Relaxed structures: In0.125Al0.4375Ga0.4375As/In0.5625Al0.4375P on In0.5625Al0.4375P(001)

Each layer is strained to the substrate's lattice, and an alloy is one quasirandom cell.

Bulk In0.125Al0.4375Ga0.4375As, strained in its (001) plane (7 Al, 16 As, 7 Ga and 2 In atoms), relaxed in r2SCAN+rVV10:
32
Lattice="8.0624 0 0 0 8.0624 0 0 0 11.4429" pbc="T T T"
In 0.012 0.021 0.736
Ga 4.008 0.015 0.742
Al 0.019 4.014 0.735
Al 4.013 4.016 0.742
As 6.049 4.03 2.143
As 5.95 0.001 2.231
As 2.015 4.016 2.172
As 2.104 0.011 2.257
Al 2.029 2.031 3.606
Al 6.032 2.032 3.596
Ga 2.032 6.03 3.607
Al 6.035 6.031 3.593
As 0.01 2.018 4.983
As 4.02 2.029 5.004
As 0 6.045 5.006
As 4.036 6.034 5.027
Ga 0.017 0.013 6.411
Ga 4.015 0.014 6.413
Al 0.019 4.018 6.412
Ga 4.016 4.019 6.417
As 6.046 0.09 7.783
As 6.04 3.936 7.762
As 2.03 4.033 7.846
As 2.018 0 7.863
Ga 2.033 2.028 9.273
Al 6.026 2.026 9.268
Ga 2.038 6.037 9.276
In 6.026 6.034 9.273
As 8.057 2.113 10.639
As 4.03 2.016 10.73
As 0.096 5.953 10.727
As 3.939 6.047 10.814

A superlattice of the two layers (23 Al, 24 As, 9 Ga, 16 In and 24 P atoms), relaxed in r2SCAN:
96
Lattice="8.0624 0 0 0 8.0624 0 0 0 34.2178" pbc="T T T"
Al 4.052 4.052 0.745
Al 8.043 4.055 0.716
Ga 4.049 8.043 0.748
In 8.041 8.04 0.684
As 2.01 4.042 2.121
As 6.055 4.054 2.175
As 2.091 8.057 2.198
As 5.967 8.047 2.252
Al 2.025 2.035 3.545
Al 6.039 2.035 3.589
Ga 2.028 6.034 3.586
Al 6.04 6.033 3.624
As 0.025 2.02 4.96
As 4.008 2.029 4.973
As 0.012 6.046 5.01
As 4.023 6.038 5.024
Ga 0.024 0.02 6.4
Ga 4.008 0.021 6.402
Al 0.025 4.014 6.402
Ga 4.007 4.014 6.405
As 6.042 3.935 7.749
As 6.047 0.092 7.768
As 2.025 4.03 7.844
As 2.017 0.002 7.859
Ga 2.029 2.025 9.268
Al 6.03 2.025 9.257
Ga 2.033 6.039 9.274
In 6.032 6.036 9.268
As 8.058 2.101 10.64
As 4.03 2.014 10.71
As 0.098 5.962 10.742
As 3.938 6.047 10.807
In 0.019 0.027 12.217
Ga 4.005 0.022 12.172
Al 0.025 4.004 12.173
Al 4.009 4.007 12.167
As 2.023 3.992 13.613
As 6.043 4.014 13.557
As 2.133 0.021 13.73
As 5.924 0.011 13.678
Al 6.003 2.044 15.048
Ga 2.064 6.009 15.044
Al 6.009 6.013 14.996
Al 2.06 2.04 15.103
As 8.045 6.059 16.339
As 8.049 1.994 16.391
As 4.046 2.122 16.537
As 4.063 5.932 16.482
Al 4.05 4.049 18.035
In 8.037 4.048 17.972
In 4.055 8.037 18.03
In 8.037 8.036 18.03
P 2.097 4.128 19.37
P 5.96 4.033 19.459
P 2.013 7.969 19.527
P 6.047 0.001 19.614
Al 6.034 2.066 20.839
Al 2.026 5.995 20.824
Al 6.034 5.999 20.829
In 2.026 2.069 20.866
P 4.032 5.94 22.136
P 8.059 5.93 22.118
P 7.943 2.123 22.242
P 4.151 2.116 22.262
Al 4.064 4.067 23.601
Al 8.028 4.065 23.597
In 4.067 8.022 23.602
In 8.02 8.022 23.602
P 2.016 4.037 24.847
P 6.046 4.151 24.965
P 2.021 0.005 25.056
P 6.034 7.959 25.175
In 2.034 2.082 26.48
In 6.032 2.08 26.48
In 2.032 5.991 26.481
Al 6.034 5.996 26.479
P 4.146 5.929 27.921
P 7.952 6.018 27.851
P 0.002 2.034 27.973
P 4.033 2.127 28.042
Al 4.064 4.067 29.396
In 4.069 8.024 29.39
In 8.02 8.019 29.407
In 8.02 4.067 29.453
P 2.137 4.158 30.769
P 5.912 4.035 30.897
P 2.019 7.947 30.873
P 6.037 0 30.998
Al 6.004 2.046 32.242
In 2.059 2.052 32.198
Al 2.057 6.018 32.23
Al 6.007 6.019 32.239
P -0.001 5.927 33.472
P 7.97 2.135 33.555
P 4.034 6.046 33.611
P 4.123 2.016 33.694
